Relaxed surfaces of Sc5Pt2 (Ibam)

Miller indices refer to the conventional cell with roughly a = 6.6 Å, b = 13.7 Å, c = 6.3 Å. A slab's termination, or an adsorbate's site, needn't be the most stable one. Unless it was free, the lattice is the bulk crystal's, which may come from another functional.

A (121) slab (12 Pt and 30 Sc atoms), relaxed in r2SCAN with the first 16 atoms held:
42
Lattice="8.2382 0 0 0.1821 9.1549 0 0 0 26.1189" pbc="T T F"
Sc 3.089 1.444 11.06
Sc 5.845 2.793 11.255
Sc 2.642 5.065 11.836
Sc 7.793 5.528 11.958
Sc 3.945 7.812 12.108
Sc 8.153 0.942 12.259
Pt 5.232 0.932 13.043
Pt 1.174 3.22 13.053
Pt 5.307 5.481 13.066
Pt 1.249 7.77 13.076
Sc 6.566 7.76 13.86
Sc 2.536 0.889 14.011
Sc 6.926 3.174 14.161
Sc 3.839 3.637 14.283
Sc 0.635 5.908 14.864
Sc 3.392 7.257 15.059
Sc 7.271 7.651 7.972
Sc 1.839 0.819 8.204
Sc 6.706 3.498 8.185
Sc 4.985 0.976 8.43
Sc 2.445 5.503 8.463
Pt 7.679 0.948 9.273
Pt 3.858 3.3 9.336
Pt 8.015 5.567 9.324
Pt 3.808 8.029 9.372
Sc 5.257 5.666 9.952
Sc 0.83 3.222 10.118
Sc 1.275 7.754 10.322
Sc 6.387 8.442 10.729
Sc 0.094 0.26 15.39
Sc 5.206 0.947 15.797
Sc 5.65 5.48 16.001
Sc 1.224 3.036 16.167
Pt 2.673 0.673 16.746
Pt 6.704 3.135 16.795
Pt 2.623 5.402 16.783
Pt 7.04 7.753 16.845
Sc 4.036 3.199 17.656
Sc 1.495 7.726 17.689
Sc 8.013 5.204 17.934
Sc 4.642 7.883 17.915
Sc 7.448 1.05 18.147

A (121) slab with CO added as an adsorbate (1 C, 1 O, 12 Pt and 30 Sc atoms), relaxed in r2SCAN with the first 23 atoms held:
44
Lattice="8.2382 0 0 0.1821 9.1549 0 0 0 26.1189" pbc="T T F"
Sc 7.271 7.651 6.722
Sc 6.706 3.498 6.935
Sc 1.839 0.819 6.954
Sc 4.985 0.976 7.18
Sc 2.445 5.503 7.213
Pt 7.679 0.948 8.023
Pt 3.858 3.3 8.086
Pt 8.015 5.567 8.074
Pt 3.808 8.029 8.122
Sc 5.257 5.666 8.702
Sc 0.83 3.222 8.868
Sc 1.275 7.754 9.072
Sc 6.387 8.442 9.479
Sc 3.089 1.444 9.81
Sc 5.845 2.793 10.005
Sc 2.642 5.065 10.586
Sc 7.793 5.528 10.708
Sc 3.945 7.812 10.858
Sc 8.153 0.942 11.009
Pt 5.232 0.932 11.793
Pt 1.174 3.22 11.803
Pt 5.307 5.481 11.816
Pt 1.249 7.77 11.826
Sc 6.539 7.73 12.662
Sc 2.583 1.033 12.769
Sc 6.884 3.2 12.862
Sc 3.65 3.819 13.236
Sc 0.591 5.713 13.73
Sc 3.275 7.336 13.807
Sc 0.12 0.25 14.191
Sc 5.213 0.957 14.537
Sc 5.642 5.507 14.722
Sc 1.235 2.932 15.153
Pt 2.667 0.581 15.512
Pt 6.828 3.215 15.49
Pt 2.642 5.343 15.499
Pt 7.188 7.578 15.566
Sc 4.227 3.179 16.497
Sc 1.491 7.658 16.476
C 4.486 0.914 16.682
Sc 7.948 5.181 16.786
Sc 4.799 7.856 16.794
Sc 6.683 0.98 17.07
O 4.919 0.34 17.955

A (121) slab with CO added as an adsorbate (1 C, 1 O, 12 Pt and 30 Sc atoms), relaxed in r2SCAN with the first 23 atoms held:
44
Lattice="8.2382 0 0 0.1821 9.1549 0 0 0 26.1189" pbc="T T F"
Sc 7.271 7.651 6.722
Sc 6.706 3.498 6.935
Sc 1.839 0.819 6.954
Sc 4.985 0.976 7.18
Sc 2.445 5.503 7.213
Pt 7.679 0.948 8.023
Pt 3.858 3.3 8.086
Pt 8.015 5.567 8.074
Pt 3.808 8.029 8.122
Sc 5.257 5.666 8.702
Sc 0.83 3.222 8.868
Sc 1.275 7.754 9.072
Sc 6.387 8.442 9.479
Sc 3.089 1.444 9.81
Sc 5.845 2.793 10.005
Sc 2.642 5.065 10.586
Sc 7.793 5.528 10.708
Sc 3.945 7.812 10.858
Sc 8.153 0.942 11.009
Pt 5.232 0.932 11.793
Pt 1.174 3.22 11.803
Pt 5.307 5.481 11.816
Pt 1.249 7.77 11.826
Sc 6.537 7.713 12.604
Sc 2.636 1.045 12.769
Sc 6.892 3.201 12.909
Sc 3.634 3.826 13.231
Sc 0.626 5.78 13.718
Sc 3.403 7.409 13.94
Sc 0.189 0.195 14.096
Sc 5.277 0.976 14.527
Sc 5.617 5.435 14.74
Sc 1.134 2.974 15.124
Pt 7.065 7.583 15.277
Pt 2.689 0.677 15.515
Pt 2.659 5.308 15.474
Pt 6.701 3.115 15.616
Sc 4.09 3.119 16.454
Sc 1.529 7.7 16.623
Sc 7.859 5.364 16.841
Sc 5.085 8.12 16.892
Sc 7.522 0.877 17.079
C 7.748 7.81 17.428
O 6.694 8.479 18.114

A (121) slab (12 Pt and 30 Sc atoms), relaxed in r2SCAN with the first 23 atoms held:
42
Lattice="8.2382 0 0 0.1821 9.1549 0 0 0 26.1189" pbc="T T F"
Sc 7.271 7.651 6.722
Sc 6.706 3.498 6.935
Sc 1.839 0.819 6.954
Sc 4.985 0.976 7.18
Sc 2.445 5.503 7.213
Pt 7.679 0.948 8.023
Pt 3.858 3.3 8.086
Pt 8.015 5.567 8.074
Pt 3.808 8.029 8.122
Sc 5.257 5.666 8.702
Sc 0.83 3.222 8.868
Sc 1.275 7.754 9.072
Sc 6.387 8.442 9.479
Sc 3.089 1.444 9.81
Sc 5.845 2.793 10.005
Sc 2.642 5.065 10.586
Sc 7.793 5.528 10.708
Sc 3.945 7.812 10.858
Sc 8.153 0.942 11.009
Pt 5.232 0.932 11.793
Pt 1.174 3.22 11.803
Pt 5.307 5.481 11.816
Pt 1.249 7.77 11.826
Sc 6.497 7.716 12.686
Sc 2.629 1.038 12.762
Sc 6.871 3.221 12.871
Sc 3.672 3.812 13.227
Sc 0.626 5.745 13.669
Sc 3.355 7.336 13.779
Sc 0.128 0.212 14.077
Sc 5.226 0.981 14.54
Sc 5.621 5.489 14.797
Sc 1.164 2.963 15.02
Pt 2.683 0.661 15.506
Pt 2.649 5.363 15.475
Pt 6.69 3.136 15.554
Pt 7.039 7.741 15.601
Sc 4.034 3.166 16.447
Sc 1.496 7.683 16.411
Sc 7.949 5.201 16.734
Sc 4.635 7.931 16.654
Sc 7.437 1.004 16.877

A (121) slab with Sc2 beyond the crystal's formula (12 Pt and 32 Sc atoms), relaxed in r2SCAN:
44
Lattice="8.2382 0 0 0.1821 9.1549 0 0 0 26.5084" pbc="T T F"
Sc 6.993 2.617 7.286
Sc 1.761 3.257 8.1
Sc 0.94 8.415 8.237
Sc 4.62 5.587 8.377
Sc 7.837 5.58 8.534
Sc 4.753 0.799 8.601
Pt 2.193 5.552 9.508
Pt 6.571 7.952 9.464
Pt 2.215 1.081 9.565
Pt 6.282 3.573 9.564
Sc 7.772 1.27 10.137
Sc 3.355 7.85 10.316
Sc 3.724 3.285 10.499
Sc 0.57 3.988 10.994
Sc 5.816 6.056 11.164
Sc 0.3 7.608 11.306
Sc 5.329 0.279 11.808
Sc 2.13 1.048 12.254
Sc 6.233 3.162 12.374
Sc 2.641 5.64 12.429
Pt 7.76 1.03 13.206
Pt 7.928 5.625 13.179
Pt 3.641 3.303 13.329
Pt 3.809 7.898 13.303
Sc 0.69 3.288 14.079
Sc 5.336 5.766 14.134
Sc 1.201 7.88 14.255
Sc 6.241 8.65 14.7
Sc 3.031 1.32 15.202
Sc 5.753 2.873 15.345
Sc 2.761 4.941 15.514
Sc 7.846 5.644 16.009
Sc 8.215 1.078 16.193
Sc 3.798 7.659 16.372
Pt 5.287 5.355 16.944
Pt 1.116 7.847 16.944
Pt 4.998 0.977 17.045
Pt 1.138 3.376 17
Sc 6.817 8.129 17.907
Sc 3.732 3.348 17.975
Sc 6.95 3.341 18.131
Sc 2.392 0.514 18.272
Sc 1.571 5.671 18.409
Sc 4.577 6.311 19.222

A (121) slab with Sc10 beyond the crystal's formula (24 Pt and 70 Sc atoms), relaxed in r2SCAN:
94
Lattice="8.2382 0 0 0.3643 18.3099 0 0 0 28.2159" pbc="T T F"
Sc 1.679 15.15 7.604
Sc 6.867 12.92 7.725
Sc 6.557 16.811 7.759
Sc 3.448 17.87 7.916
Sc 7.219 2.247 8.16
Sc 1.875 3.298 8.902
Sc 1.699 12.268 8.907
Sc 1.256 8.142 9.128
Sc 4.673 14.761 9.117
Sc 4.621 5.586 9.247
Sc 0.849 17.547 9.23
Sc 7.76 5.565 9.353
Sc 5.088 10.107 9.45
Sc 7.798 14.755 9.642
Sc 4.887 1.137 9.692
Pt 2.182 1.123 10.318
Pt 6.258 3.534 10.33
Pt 2.178 5.65 10.324
Pt 6.547 7.922 10.33
Pt 6.435 12.455 10.292
Pt 2.306 14.713 10.289
Pt 2.481 10.199 10.374
Pt 6.427 17.15 10.456
Sc 8.014 10.353 10.85
Sc 3.478 17.064 11.09
Sc 7.708 1.262 11.157
Sc 3.494 7.871 11.204
Sc 3.897 12.448 11.289
Sc 3.695 3.384 11.43
Sc 0.59 4.012 11.777
Sc 0.823 13.112 11.84
Sc 5.833 6.094 12.085
Sc 0.328 7.616 12.167
Sc 5.782 15.286 12.184
Sc 8.536 16.756 12.339
Sc 5.529 9.598 12.634
Sc 5.156 0.428 12.846
Sc 2.316 10.2 13.043
Sc 2.037 1.053 13.068
Sc 6.495 12.427 13.086
Sc 6.262 3.229 13.192
Sc 2.619 5.654 13.329
Sc 2.758 14.83 13.282
Pt 7.927 5.636 14.024
Pt 7.987 10.192 14.007
Pt 7.697 1.018 14.102
Pt 3.872 7.911 14.113
Pt 3.875 12.516 14.112
Pt 8.058 14.722 14.104
Pt 3.643 3.292 14.192
Pt 3.947 17.046 14.209
Sc 0.713 3.274 14.887
Sc 0.938 12.409 14.933
Sc 5.308 5.7 15.024
Sc 1.294 7.875 15.148
Sc 5.439 14.811 15.13
Sc 1.38 17.038 15.173
Sc 6.414 8.501 15.37
Sc 6.405 17.64 15.582
Sc 3.398 10.483 15.877
Sc 3.004 1.312 16.049
Sc 6.152 11.952 16.032
Sc 5.737 2.834 16.131
Sc 2.741 4.916 16.439
Sc 2.873 14.127 16.376
Sc 7.874 5.545 16.786
Sc 8.037 14.79 16.927
Sc 8.076 1.057 17.012
Sc 3.862 7.666 17.059
Sc 0.218 10.174 17.126
Sc 3.92 16.885 17.366
Pt 5.507 10.089 17.76
Pt 1.215 17.04 17.842
Pt 5.022 1.006 17.885
Pt 1.153 3.278 17.892
Pt 5.311 5.394 17.886
Pt 1.149 7.805 17.898
Pt 1.39 12.525 17.927
Pt 5.499 14.783 17.924
Sc 6.682 7.792 18.523
Sc 4.136 12.484 18.574
Sc 6.846 17.131 18.766
Sc 3.81 3.364 18.863
Sc 6.949 3.343 18.969
Sc 2.847 9.692 18.986
Sc 2.076 0.786 19.088
Sc 7.261 12.478 19.099
Sc 1.456 5.631 19.314
Sc 1.997 14.97 19.309
Sc 4.35 6.681 20.056
Sc 0.247 9.368 20.3
Sc 5.377 10.427 20.457
Sc 5.067 14.319 20.491
Sc 2.017 12.088 20.612

A (121) slab with Sc8 beyond the crystal's formula (24 Pt and 68 Sc atoms), relaxed in r2SCAN:
92
Lattice="8.2382 0 0 0.3643 18.3099 0 0 0 27.9147" pbc="T T F"
Sc 1.267 16.857 7.624
Sc 1.39 12.404 7.716
Sc 6.45 18.038 7.69
Sc 2.244 1.845 8.032
Sc 7.514 14.71 8.746
Sc 5.045 3.074 8.761
Sc 4.843 12.113 8.764
Sc 4.288 7.941 8.972
Sc 7.778 5.37 9.072
Sc 2.677 5.295 9.175
Sc 2.712 14.455 9.244
Sc 4.075 17.124 9.173
Sc 8.158 9.775 9.274
Sc 8.048 0.927 9.575
Pt 5.324 0.855 10.139
Pt 5.318 5.4 10.148
Pt 1.457 7.668 10.147
Pt 1.207 3.281 10.178
Pt 5.577 9.986 10.186
Pt 5.368 14.496 10.235
Pt 1.381 12.32 10.304
Pt 1.49 16.922 10.265
Sc 2.896 10.153 10.71
Sc 6.715 16.833 10.933
Sc 2.676 1.01 11.028
Sc 6.561 7.617 11.031
Sc 7.02 12.243 11.083
Sc 6.862 3.182 11.285
Sc 3.729 3.777 11.629
Sc 3.854 12.899 11.705
Sc 0.752 14.816 11.721
Sc 0.733 5.812 11.888
Sc 3.439 7.39 12.023
Sc 3.484 16.465 12.176
Sc 0.436 9.249 12.381
Sc 0.187 0.061 12.69
Sc 5.263 0.797 12.919
Sc 5.475 9.986 12.869
Sc 1.165 2.951 13.067
Sc 1.326 12.064 13.12
Sc 5.919 14.618 13.109
Sc 5.742 5.438 13.192
Pt 2.925 9.923 13.838
Pt 2.831 5.376 13.861
Pt 6.957 12.308 13.931
Pt 2.658 0.778 13.957
Pt 6.972 7.697 13.957
Pt 3.037 14.477 13.984
Pt 6.8 3.1 14.054
Pt 7.069 16.862 14.077
Sc 3.888 3.037 14.723
Sc 0.227 5.524 14.847
Sc 4.075 12.167 14.805
Sc 0.431 14.721 14.795
Sc 4.367 7.678 14.996
Sc 4.52 16.799 15.046
Sc 1.205 8.415 15.225
Sc 1.32 17.536 15.534
Sc 6.511 10.32 15.738
Sc 6.191 1.085 15.892
Sc 0.659 2.663 16.027
Sc 1.004 11.969 16.193
Sc 6.14 13.887 16.209
Sc 5.901 4.698 16.286
Sc 2.768 5.293 16.629
Sc 2.974 14.542 16.831
Sc 3.069 0.858 16.883
Sc 6.954 7.465 16.886
Sc 3.28 9.952 16.982
Sc 7.099 16.632 17.205
Pt 0.267 9.863 17.65
Pt 0.375 14.465 17.61
Pt 0.185 5.194 17.737
Pt 4.626 12.289 17.679
Pt 4.417 16.799 17.729
Pt 8.173 0.807 17.768
Pt 4.312 3.075 17.767
Pt 4.306 7.621 17.776
Sc 1.582 7.548 18.34
Sc 1.836 17.01 18.641
Sc 6.953 3.18 18.74
Sc 5.919 9.661 18.742
Sc 7.282 12.33 18.671
Sc 1.852 3.105 18.843
Sc 5.342 0.535 18.942
Sc 4.585 5.401 19.154
Sc 2.481 12.075 19.169
Sc 5.152 14.672 19.15
Sc 7.386 6.63 19.883
Sc 3.545 8.747 20.224
Sc 0.366 14.382 20.198
Sc 0.49 9.928 20.291

A (121) slab with Sc7 beyond the crystal's formula (26 Pt and 72 Sc atoms), relaxed in r2SCAN:
98
Lattice="9.1567 0 0 -0.3277 16.4731 0 0 0 30.1059" pbc="T T F"
Pt 0.911 8.228 8.18
Sc 3.557 7.604 8.376
Sc 7.574 7.182 8.485
Sc 5.191 11.561 8.619
Sc 8.393 10.379 8.65
Sc 1.327 5.705 9.277
Sc 2.558 10.409 9.406
Sc 2.167 13.541 9.459
Sc 3.185 3.19 9.833
Sc 7.742 13.194 9.887
Sc 7.795 4.023 10.112
Sc 5.583 8.824 10.083
Sc 5.494 0.483 10.301
Sc 5.187 5.759 10.336
Sc 0.782 0.373 10.389
Sc 0.554 8.406 10.702
Pt 0.639 11.589 10.837
Pt 7.61 6.744 11.117
Sc 5.016 13.971 11.096
Pt 2.927 6.945 11.172
Pt 2.793 15.483 11.167
Pt 0.918 3.009 11.288
Pt 5.136 11.233 11.269
Pt 5.415 2.985 11.39
Pt 7.391 15.488 11.374
Sc 7.575 10.422 11.908
Sc 0.583 14.11 12.059
Sc 7.774 1.845 12.182
Sc 0.713 5.584 12.242
Sc 3.091 1.425 12.345
Sc 3.21 9.334 12.283
Sc 2.926 12.291 12.335
Sc 3.573 4.504 12.634
Sc 6.105 7.826 13.13
Sc 7.058 4.873 13.159
Sc 7.156 13.327 13.269
Sc 5.794 16.17 13.379
Sc 0.49 0.006 13.883
Sc 3.02 15.115 13.854
Sc 0.819 3.095 14.031
Sc 0.349 8.204 13.969
Sc 0.523 11.253 13.964
Sc 3.124 6.926 14.128
Sc 5.183 10.977 14.109
Sc 5.322 2.647 14.376
Pt 2.84 9.728 14.959
Pt 7.462 9.672 14.956
Pt 0.522 13.825 14.956
Pt 5.192 13.845 15.038
Pt 2.982 1.405 15.068
Pt 5.334 5.522 15.147
Pt 0.712 5.578 15.149
Pt 7.651 1.425 15.15
Sc 2.852 12.603 15.73
Sc 2.99 4.273 15.996
Sc 5.05 8.324 15.978
Sc 7.65 3.997 16.142
Sc 7.824 7.046 16.137
Sc 7.355 12.155 16.074
Sc 7.683 15.244 16.223
Sc 5.153 0.135 16.252
Sc 2.052 15.553 16.727
Sc 1.017 1.923 16.837
Sc 1.116 10.377 16.947
Sc 2.069 7.424 16.976
Sc 4.601 10.746 17.472
Sc 5.248 2.959 17.771
Sc 4.964 5.916 17.822
Sc 5.083 13.825 17.761
Sc 7.461 9.666 17.864
Sc 0.399 13.405 17.924
Sc 7.59 1.14 18.047
Sc 0.599 4.828 18.198
Pt 2.759 12.265 18.716
Pt 0.455 16.236 18.732
Pt 3.037 4.017 18.837
Pt 7.255 12.241 18.818
Pt 5.247 8.305 18.934
Pt 5.053 16.24 18.939
Sc 3.158 1.279 19.009
Pt 0.564 8.506 18.989
Pt 7.534 3.661 19.269
Sc 7.62 6.844 19.404
Sc 7.391 14.877 19.717
Sc 2.986 9.491 19.77
Sc 2.68 14.767 19.805
Sc 2.591 6.426 20.023
Sc 0.378 11.227 19.994
Sc 0.432 2.056 20.219
Sc 4.989 12.06 20.273
Sc 6.006 1.71 20.647
Sc 5.616 4.841 20.7
Sc 6.847 9.545 20.829
Sc 2.982 3.689 21.486
Sc 8.937 4.871 21.456
Sc 0.6 8.068 21.621
Sc 4.616 7.647 21.729
Pt 7.262 7.022 21.926

A (121) slab with Sc12 beyond the crystal's formula (24 Pt and 72 Sc atoms), relaxed in r2SCAN:
96
Lattice="8.2382 0 0 0.3643 18.3099 0 0 0 28.2159" pbc="T T F"
Sc 1.705 15.145 7.607
Sc 6.856 12.973 7.708
Sc 6.703 16.782 7.745
Sc 1.533 5.555 7.784
Sc 3.547 17.832 7.917
Sc 8.078 2.529 8.499
Sc 2.992 3.125 8.621
Sc 1.622 12.285 8.873
Sc 0.554 8.469 9.019
Sc 4.691 14.775 9.13
Sc 5.065 5.715 9.251
Sc 1.015 17.535 9.312
Sc 4.998 10.208 9.417
Sc 5.186 1.103 9.587
Sc 7.815 14.776 9.628
Pt 2.354 1.189 10.22
Pt 2.498 5.448 10.217
Pt 6.453 3.453 10.341
Sc 7.951 5.684 10.251
Pt 2.33 10.26 10.338
Pt 6.328 12.557 10.279
Pt 2.316 14.798 10.32
Pt 6.403 8.027 10.438
Pt 6.48 17.112 10.457
Sc 3.262 7.878 10.925
Sc 7.888 10.521 10.928
Sc 3.63 17.115 11.108
Sc 7.635 1.061 11.333
Sc 3.816 12.487 11.256
Sc 1.139 3.437 11.42
Sc 4.071 3.43 11.517
Sc 0.812 13.208 11.875
Sc 5.836 15.297 12.204
Sc 5.564 6.341 12.344
Sc 0.18 7.864 12.343
Sc 0.39 16.671 12.377
Sc 5.292 9.682 12.605
Sc 5.183 0.606 12.993
Sc 2.076 0.98 13.04
Sc 2.227 10.25 12.998
Sc 6.723 3.56 13.061
Sc 6.442 12.437 13.08
Sc 2.371 5.641 13.233
Sc 2.842 14.84 13.272
Pt 3.76 7.902 14.017
Pt 7.901 10.185 14.01
Pt 3.648 3.159 14.139
Pt 7.922 5.77 14.076
Pt 3.836 12.487 14.071
Pt 8.097 14.751 14.145
Pt 7.81 1.027 14.199
Pt 4.032 17.054 14.206
Sc 0.854 12.399 14.944
Sc 0.96 3.287 14.982
Sc 5.492 14.802 15.135
Sc 4.847 5.369 15.155
Sc 1.255 7.948 15.176
Sc 6.387 8.322 15.223
Sc 1.468 16.988 15.218
Sc 6.642 17.557 15.611
Sc 3.306 10.567 15.838
Sc 3.151 1.065 15.873
Sc 6.006 2.587 15.872
Sc 6.098 11.942 16.012
Sc 2.884 14.03 16.341
Sc 7.499 5.498 16.699
Sc 2.192 5.492 16.796
Sc 3.934 7.868 16.883
Sc 8.118 14.752 16.96
Sc 8.304 10.123 17.108
Sc 0.069 1.05 17.29
Sc 4.046 16.717 17.288
Pt 5.167 0.901 17.778
Pt 5.454 10.126 17.759
Pt 5.117 5.475 17.874
Pt 1.38 12.441 17.896
Pt 5.606 14.681 17.936
Pt 1.366 16.978 17.878
Sc 3.618 3.245 17.965
Pt 0.833 3.48 17.999
Pt 0.977 7.74 17.996
Sc 6.384 7.825 18.629
Sc 4.118 12.462 18.588
Sc 6.936 17.03 18.799
Sc 2.68 9.703 18.904
Sc 6.505 3.213 18.964
Sc 7.242 12.463 19.085
Sc 2.777 0.46 19.197
Sc 2.074 14.954 19.343
Sc 0.339 5.803 19.595
Sc 3.492 6.399 19.717
Sc 8.387 9.406 20.299
Sc 1.799 3.373 20.432
Sc 5.231 10.456 20.471
Sc 5.078 14.266 20.508
Sc 1.99 12.093 20.609

A (121) slab with Sc4 beyond the crystal's formula (12 Pt and 34 Sc atoms), relaxed in r2SCAN:
46
Lattice="8.2382 0 0 0.1821 9.1549 0 0 0 28.2159" pbc="T T F"
Sc 1.702 5.762 7.677
Sc 7.723 3.018 8.379
Sc 2.582 3.179 8.708
Sc 0.648 8.703 8.977
Sc 4.794 5.477 9.178
Sc 5.004 1.037 9.478
Sc 7.811 5.815 9.74
Pt 2.315 5.539 10.283
Pt 2.162 1.216 10.38
Pt 6.221 3.452 10.401
Pt 6.386 8.037 10.468
Sc 3.303 7.922 10.892
Sc 7.714 1.238 11.152
Sc 3.764 3.279 11.491
Sc 0.719 3.879 11.686
Sc 5.637 6.177 12.155
Sc 0.24 7.625 12.267
Sc 5.195 0.419 12.737
Sc 2.081 1.002 13.05
Sc 6.365 3.317 13.17
Sc 2.543 5.668 13.3
Pt 7.893 5.597 14.014
Pt 7.773 1.02 14.086
Pt 3.796 7.908 14.13
Pt 3.677 3.331 14.202
Sc 0.788 3.261 14.916
Sc 5.204 5.611 15.046
Sc 1.25 7.927 15.166
Sc 6.375 8.51 15.479
Sc 3.092 1.303 15.949
Sc 5.933 2.751 16.061
Sc 2.613 5.049 16.53
Sc 7.806 5.649 16.725
Sc 3.856 7.691 17.064
Sc 0.029 1.006 17.324
Pt 5.183 0.891 17.748
Pt 5.348 5.476 17.815
Pt 1.169 7.712 17.836
Pt 1.016 3.389 17.933
Sc 3.759 3.113 18.476
Sc 6.566 7.891 18.738
Sc 6.775 3.452 19.038
Sc 2.684 0.225 19.239
Sc 0.749 5.75 19.508
Sc 3.846 5.91 19.837
Sc 1.63 3.167 20.539

A (121) slab with Sc14 beyond the crystal's formula (24 Pt and 74 Sc atoms), relaxed in r2SCAN:
98
Lattice="9.1567 0 0 -0.3277 16.4731 0 0 0 28.5171" pbc="T T F"
Sc 0.572 9.707 7.577
Sc 8.401 13.358 7.64
Sc 1.295 0.481 7.717
Sc 2.85 12.667 7.915
Sc 3.926 15.935 8.083
Sc 6.682 11 8.618
Sc 6.876 2.822 8.69
Sc 7.465 16.319 8.771
Sc 7.473 8.082 8.863
Sc 3.628 2.247 9.148
Sc 3.44 9.812 9.193
Sc 0.901 6.164 9.328
Sc 0.774 3.05 9.519
Sc 0.986 14.518 9.541
Sc 5.21 5.778 9.665
Sc 0.728 11.517 9.718
Sc 5.402 13.967 9.709
Pt 0.739 8.656 10.169
Pt 5.733 0.473 10.277
Pt 7.826 4.549 10.437
Pt 7.631 12.797 10.409
Pt 1.049 0.538 10.537
Pt 5.482 8.564 10.529
Pt 3.062 4.562 10.578
Pt 3.129 12.804 10.59
Sc 3.102 15.95 11.232
Sc 2.987 7.607 11.29
Sc 5.544 3.084 11.366
Sc 5.309 11.27 11.372
Sc 7.532 6.973 11.602
Sc 8.06 10.012 11.608
Sc 7.655 15.303 11.586
Sc 8.338 1.939 11.81
Sc 2.734 2.434 12.332
Sc 1.213 5.172 12.254
Sc 2.573 10.659 12.368
Sc 1.465 13.559 12.512
Sc 4.687 5.583 12.883
Sc 4.855 13.844 13.013
Sc 5.61 0.493 13.176
Sc 7.747 12.636 13.157
Sc 7.603 4.471 13.347
Sc 5.253 8.686 13.257
Sc 1.006 0.095 13.517
Sc 0.696 8.369 13.475
Pt 0.871 3.035 14.194
Pt 3.013 7.189 14.244
Pt 0.71 11.246 14.248
Pt 2.978 15.357 14.246
Pt 5.488 2.978 14.273
Pt 7.63 7.132 14.323
Pt 5.195 11.283 14.271
Pt 7.464 15.394 14.269
Sc 7.805 1.798 15.042
Sc 7.495 10.071 15
Sc 0.898 5.696 15.17
Sc 3.248 1.481 15.26
Sc 2.892 9.674 15.341
Sc 0.427 14.004 15.36
Sc 3.318 12.796 15.504
Sc 3.815 4.584 15.634
Sc 6.708 13.081 16.005
Sc 5.6 15.98 16.149
Sc 5.767 7.733 16.185
Sc 7.288 4.995 16.263
Sc 0.163 8.228 16.707
Sc 0.442 0.155 16.909
Sc 0.969 3.194 16.915
Sc 0.518 11.337 16.931
Sc 2.864 15.37 17.145
Sc 5.514 2.56 17.227
Sc 2.957 7.082 17.151
Sc 5.072 10.69 17.285
Pt 5.439 5.605 17.939
Pt 5.044 13.836 17.928
Pt 3.02 1.603 17.988
Pt 7.453 9.628 17.98
Pt 0.675 5.618 18.08
Pt 0.543 13.843 18.108
Pt 2.768 9.694 18.24
Pt 7.762 1.511 18.348
Sc 2.771 12.673 18.808
Sc 7.445 15.123 18.799
Sc 3.291 4.389 18.852
Sc 7.728 7.117 18.998
Sc 7.187 12.121 18.976
Sc 7.6 4.003 19.189
Sc 5.062 0.354 19.324
Sc 4.874 7.919 19.369
Sc 1.029 2.084 19.654
Sc 0.708 10.321 19.746
Sc 1.625 7.345 19.827
Sc 1.491 15.639 19.9
Sc 4.248 10.705 20.434
Sc 5.324 13.973 20.602
Sc 7.206 9.686 20.8
Sc 7.929 0.46 20.94
Sc -0.228 13.282 20.877

A (121) slab with Sc8 beyond the crystal's formula (12 Pt and 38 Sc atoms), relaxed in r2SCAN:
50
Lattice="8.2382 0 0 0.1821 9.1549 0 0 0 28.5171" pbc="T T F"
Sc 3.758 3.526 7.654
Sc 0.12 5.332 7.737
Sc 2.554 7.921 8.054
Sc 5.233 6.225 8.456
Sc 7.625 8.139 8.926
Sc 1.598 1.723 9.104
Sc 6.586 3.327 9.38
Sc 4.665 0.751 9.466
Sc 2.365 5.34 9.78
Pt 3.923 3.205 10.26
Pt 7.847 5.717 10.377
Pt 3.863 7.635 10.435
Pt 7.755 1.047 10.606
Sc 5.281 5.508 11.378
Sc 1.314 7.897 11.369
Sc 0.582 3.368 11.497
Sc 6.372 8.393 11.8
Sc 2.938 1.522 12.155
Sc 5.782 2.73 12.446
Sc 2.674 5.113 13.078
Sc 7.817 5.638 13.198
Sc 3.894 7.847 13.323
Sc 8.182 0.908 13.464
Pt 1.248 7.772 14.209
Pt 5.233 0.93 14.308
Pt 1.196 3.214 14.266
Pt 5.285 5.488 14.251
Sc 6.537 7.794 15.053
Sc 2.587 0.855 15.194
Sc 6.902 3.064 15.319
Sc 3.806 3.589 15.439
Sc 0.699 5.972 16.071
Sc 3.543 7.18 16.362
Sc 0.109 0.309 16.717
Sc 5.899 5.334 17.02
Sc 5.167 0.805 17.148
Sc 1.2 3.194 17.139
Pt 6.964 7.654 17.911
Pt 2.618 1.067 18.082
Pt 6.872 2.985 18.14
Pt 2.558 5.497 18.257
Sc 4.116 3.362 18.737
Sc 8.133 5.374 19.137
Sc 1.816 7.95 19.051
Sc 4.883 6.978 19.413
Sc 7.094 0.563 19.591
Sc 1.248 2.477 20.061
Sc 3.926 0.78 20.463
Sc 6.361 3.37 20.781
Sc 2.723 5.176 20.863
